Crystal record: ScTe3 (Cmcm)

The starting structure is a guess, made by putting other elements into another crystal's structure, and relaxing or resizing it with learned potentials.

Our DFT code relaxed the cell in r2SCAN+D3(BJ), with our DFT code's soft PAW datasets, plane waves to 500 eV, Gaussian smearing of 0.1 eV. A copy was also relaxed with rVV10 (Quantum ESPRESSO).

Computing times, on virtual CPUs of a shared AMD EPYC server
Method | k-points | One run
r2SCAN+D3(BJ) (our DFT code) | 9×9×9 | 78 s on 2 CPUs
r2SCAN+D3(BJ) (GPAW) | 9×9×9 | not given
rVV10 (Quantum ESPRESSO) | 9×9×9 | not given
TASK (VASP) | 9×9×9 | not given
r2SCAN (our DFT code) | 9×9×9 | 61 s on 2 CPUs
N12-SX (VASP) | 8×8×8 | not given
HSE06+D3(BJ) (our DFT code) | 9×9×9 | 3.6 min on 16 CPUs
One run is the wall time to compute the 8-atom cell from scratch, at fixed geometry with those k-points, plus any analysis of its bands, orbitals and charges, which differs between methods. N12-SX (VASP) takes its exact exchange from every second k-point along each axis.

The density of states is a broadened average over interpolated bands, and can be 20% or more from the value at the Fermi level itself. The k-mesh alone can make changes of about 3% in the density of states, so its trend here is hardly resolved.

{"space_group": "Cmcm (No. 63)", "abc_angstrom": [4.232, 24.911, 4.232], "angles": [90, 90, 90], "sites": [["Sc", "4c", 0, 0.1721, 0.25], ["Te", "4c", 0, 0.2922, 0.25], ["Te", "4c", 0, 0.5756, 0.25], ["Te", "4c", 0, 0.0755, 0.75]]}

Property | r2SCAN+D3(BJ) | rVV10
Formation energy (eV/atom) | −0.828 | −0.642
Volume per atom (Å³) | 27.88 | 29.39
Density of states at E_F (states/eV per atom) | 0.22 | 0.32

It has no band gap in r2SCAN+D3(BJ), and the states at the Fermi level are mainly Te p. It has none in N12-SX or HSE06+D3(BJ) either.